Relaxed surfaces of Zn2VO4 (Imma)

Miller indices refer to the conventional cell with roughly a = 5.9 Å, b = 5.9 Å, c = 8.5 Å. A slab's termination, or an adsorbate's site, needn't be the most stable one. Unless it was free, the lattice is the bulk crystal's, which may come from another functional.

A (110) slab with H added as an adsorbate (1 H, 32 O, 8 V and 16 Zn atoms, net moment 1 μB), relaxed in r2SCAN with the first 34 atoms held:
57
Lattice="5.9356 0 0 0.0541 11.8712 0 0 0 23.149" pbc="T T F"
O 4.646 2.014 5.777
O 1.454 4.156 5.941
O 1.428 1.52 6.122
Zn 2.93 2.836 6.076
V 0.137 2.848 6.268
O 4.669 4.506 6.369
Zn 1.538 5.428 7.345
Zn 1.424 0.232 7.47
V 4.521 4.481 8.024
O 3.209 3 8.145
O 3.255 9.031 8.052
O 5.932 2.981 8.153
O 5.913 9.052 8.181
O 5.711 11.742 8.239
Zn 4.424 1.451 8.27
O 3.163 5.895 8.27
O 5.879 5.949 8.258
Zn 4.598 7.475 8.253
V 4.546 10.186 8.449
O 3.089 11.738 8.396
Zn 1.635 8.951 9.143
Zn 1.643 2.927 9.319
O 4.463 4.522 10.196
O 1.718 4.644 10.279
Zn 0.093 5.886 10.286
V 3.101 5.9 10.31
O 4.399 7.231 10.295
O 4.401 10.357 10.292
V 2.991 11.841 10.346
O 4.32 1.225 10.376
O 1.691 7.383 10.363
O 1.693 10.51 10.36
Zn 0.063 11.854 10.369
O 1.575 1.347 10.458
Zn 4.395 2.941 11.335
Zn 4.477 8.795 11.508
V 1.558 7.568 12.21
O 2.998 5.981 12.267
Zn 1.594 4.421 12.398
O 0.377 6.004 12.429
Zn 1.518 10.292 12.417
O 0.214 11.813 12.413
O 2.945 11.784 12.379
V 1.504 1.419 12.516
O 0.082 2.943 12.503
O 2.848 2.904 12.536
O 0.199 8.705 12.482
O 2.861 8.688 12.609
Zn 4.62 5.591 13.13
Zn 4.469 0.399 13.303
O 1.487 1.346 14.395
V 0.201 2.68 14.371
Zn 3.028 2.884 14.59
O 4.539 4.374 14.626
O 4.606 1.704 14.717
O 1.313 3.883 14.947
H 4.813 4.789 15.451

A (110) slab with H added as an adsorbate (1 H, 32 O, 8 V and 16 Zn atoms, net moment 1 μB), relaxed in r2SCAN with the first 34 atoms held:
57
Lattice="5.9356 0 0 0.0541 11.8712 0 0 0 23.149" pbc="T T F"
O 4.646 2.014 5.777
O 1.454 4.156 5.941
O 1.428 1.52 6.122
Zn 2.93 2.836 6.076
V 0.137 2.848 6.268
O 4.669 4.506 6.369
Zn 1.538 5.428 7.345
Zn 1.424 0.232 7.47
V 4.521 4.481 8.024
O 3.209 3 8.145
O 3.255 9.031 8.052
O 5.932 2.981 8.153
O 5.913 9.052 8.181
O 5.711 11.742 8.239
Zn 4.424 1.451 8.27
O 3.163 5.895 8.27
O 5.879 5.949 8.258
Zn 4.598 7.475 8.253
V 4.546 10.186 8.449
O 3.089 11.738 8.396
Zn 1.635 8.951 9.143
Zn 1.643 2.927 9.319
O 4.463 4.522 10.196
O 1.718 4.644 10.279
Zn 0.093 5.886 10.286
V 3.101 5.9 10.31
O 4.399 7.231 10.295
O 4.401 10.357 10.292
V 2.991 11.841 10.346
O 4.32 1.225 10.376
O 1.691 7.383 10.363
O 1.693 10.51 10.36
Zn 0.063 11.854 10.369
O 1.575 1.347 10.458
Zn 4.401 2.95 11.312
Zn 4.47 8.776 11.52
V 1.546 7.557 12.208
O 3.051 5.995 12.265
Zn 1.654 4.491 12.433
O 0.349 6.057 12.395
Zn 1.51 10.275 12.408
O 0.226 11.833 12.426
O 2.892 11.789 12.39
V 1.491 1.453 12.503
O 2.862 2.84 12.503
O 0.064 2.937 12.485
O 0.201 8.74 12.476
O 2.85 8.689 12.615
Zn 4.464 0.373 13.194
Zn 4.64 5.568 13.236
V 0.23 3.083 14.348
O 1.175 1.602 14.498
Zn 3.117 3.163 14.498
O 1.539 4.284 14.516
O 4.718 4.26 14.618
O 4.356 1.581 14.716
H 4.496 1.147 15.563

A (110) slab with H added as an adsorbate (1 H, 32 O, 8 V and 16 Zn atoms, net moment 1 μB), relaxed in r2SCAN with the first 34 atoms held:
57
Lattice="5.9356 0 0 0.0541 11.8712 0 0 0 23.149" pbc="T T F"
O 4.646 2.014 5.777
O 1.454 4.156 5.941
O 1.428 1.52 6.122
Zn 2.93 2.836 6.076
V 0.137 2.848 6.268
O 4.669 4.506 6.369
Zn 1.538 5.428 7.345
Zn 1.424 0.232 7.47
V 4.521 4.481 8.024
O 3.209 3 8.145
O 3.255 9.031 8.052
O 5.932 2.981 8.153
O 5.913 9.052 8.181
O 5.711 11.742 8.239
Zn 4.424 1.451 8.27
O 3.163 5.895 8.27
O 5.879 5.949 8.258
Zn 4.598 7.475 8.253
V 4.546 10.186 8.449
O 3.089 11.738 8.396
Zn 1.635 8.951 9.143
Zn 1.643 2.927 9.319
O 4.463 4.522 10.196
O 1.718 4.644 10.279
Zn 0.093 5.886 10.286
V 3.101 5.9 10.31
O 4.399 7.231 10.295
O 4.401 10.357 10.292
V 2.991 11.841 10.346
O 4.32 1.225 10.376
O 1.691 7.383 10.363
O 1.693 10.51 10.36
Zn 0.063 11.854 10.369
O 1.575 1.347 10.458
Zn 4.392 2.951 11.33
Zn 4.388 8.776 11.462
O 3.002 6.019 12.225
O 0.332 6.013 12.316
V 1.457 7.624 12.311
O 2.894 0.014 12.386
Zn 1.614 4.465 12.375
Zn 1.535 10.358 12.41
O 0.212 11.804 12.399
O 0.109 2.91 12.499
O 2.827 2.898 12.513
O 0.139 8.701 12.477
O 2.77 8.789 12.549
V 1.522 1.43 12.624
Zn 4.597 5.653 13.173
Zn 4.514 0.473 13.325
H 1.674 7.124 13.838
O 1.36 1.374 14.277
V 5.909 3.046 14.383
O 4.623 4.377 14.528
Zn 3.117 3.07 14.583
O 4.584 1.746 14.722
O 1.399 3.87 14.884

A (110) slab with H added as an adsorbate (1 H, 32 O, 8 V and 16 Zn atoms, net moment 1 μB), relaxed in r2SCAN with the first 34 atoms held:
57
Lattice="5.9356 0 0 0.0541 11.8712 0 0 0 23.149" pbc="T T F"
O 4.646 2.014 5.777
O 1.454 4.156 5.941
O 1.428 1.52 6.122
Zn 2.93 2.836 6.076
V 0.137 2.848 6.268
O 4.669 4.506 6.369
Zn 1.538 5.428 7.345
Zn 1.424 0.232 7.47
V 4.521 4.481 8.024
O 3.209 3 8.145
O 3.255 9.031 8.052
O 5.932 2.981 8.153
O 5.913 9.052 8.181
O 5.711 11.742 8.239
Zn 4.424 1.451 8.27
O 3.163 5.895 8.27
O 5.879 5.949 8.258
Zn 4.598 7.475 8.253
V 4.546 10.186 8.449
O 3.089 11.738 8.396
Zn 1.635 8.951 9.143
Zn 1.643 2.927 9.319
O 4.463 4.522 10.196
O 1.718 4.644 10.279
Zn 0.093 5.886 10.286
V 3.101 5.9 10.31
O 4.399 7.231 10.295
O 4.401 10.357 10.292
V 2.991 11.841 10.346
O 4.32 1.225 10.376
O 1.691 7.383 10.363
O 1.693 10.51 10.36
Zn 0.063 11.854 10.369
O 1.575 1.347 10.458
Zn 4.318 2.968 11.297
Zn 4.436 8.771 11.535
O 3.057 6.002 12.239
V 1.534 7.496 12.201
Zn 1.672 4.5 12.373
O 0.182 8.687 12.421
Zn 1.483 10.211 12.396
O 0.23 11.779 12.409
O 2.943 11.844 12.382
O 0.027 2.851 12.546
O 2.77 2.884 12.505
O 0.38 5.988 12.459
V 1.524 1.344 12.62
O 2.805 8.711 12.579
Zn 4.511 0.386 13.297
Zn 4.585 6.261 13.544
O 1.471 1.311 14.278
V 5.664 3.108 14.283
O 4.493 4.306 14.39
Zn 2.904 2.889 14.558
O 4.579 1.716 14.715
H 4.545 7.251 14.711
O 1.174 3.747 14.926

A (110) slab (32 O, 8 V and 16 Zn atoms, net moment 2 μB), relaxed in r2SCAN with the first 34 atoms held:
56
Lattice="5.9356 0 0 0.0541 11.8712 0 0 0 23.149" pbc="T T F"
O 4.646 2.014 5.777
O 1.454 4.156 5.941
O 1.428 1.52 6.122
Zn 2.93 2.836 6.076
V 0.137 2.848 6.268
O 4.669 4.506 6.369
Zn 1.538 5.428 7.345
Zn 1.424 0.232 7.47
V 4.521 4.481 8.024
O 3.209 3 8.145
O 3.255 9.031 8.052
O 5.932 2.981 8.153
O 5.913 9.052 8.181
O 5.711 11.742 8.239
Zn 4.424 1.451 8.27
O 3.163 5.895 8.27
O 5.879 5.949 8.258
Zn 4.598 7.475 8.253
V 4.546 10.186 8.449
O 3.089 11.738 8.396
Zn 1.635 8.951 9.143
Zn 1.643 2.927 9.319
O 4.463 4.522 10.196
O 1.718 4.644 10.279
Zn 0.093 5.886 10.286
V 3.101 5.9 10.31
O 4.399 7.231 10.295
O 4.401 10.357 10.292
V 2.991 11.841 10.346
O 4.32 1.225 10.376
O 1.691 7.383 10.363
O 1.693 10.51 10.36
Zn 0.063 11.854 10.369
O 1.575 1.347 10.458
Zn 4.387 2.943 11.325
Zn 4.461 8.788 11.511
V 1.548 7.557 12.206
O 3.004 6.007 12.262
Zn 1.622 4.431 12.403
O 0.378 6.004 12.414
Zn 1.497 10.268 12.403
O 0.215 11.797 12.402
O 2.924 11.84 12.386
O 0.102 2.888 12.484
O 2.827 2.872 12.497
O 0.182 8.694 12.475
V 1.51 1.392 12.633
O 2.84 8.709 12.603
Zn 4.614 5.642 13.189
Zn 4.493 0.434 13.303
O 1.402 1.383 14.3
V 5.899 3.029 14.356
O 4.608 4.343 14.531
Zn 3.1 3.012 14.565
O 4.6 1.713 14.7
O 1.394 3.892 14.804
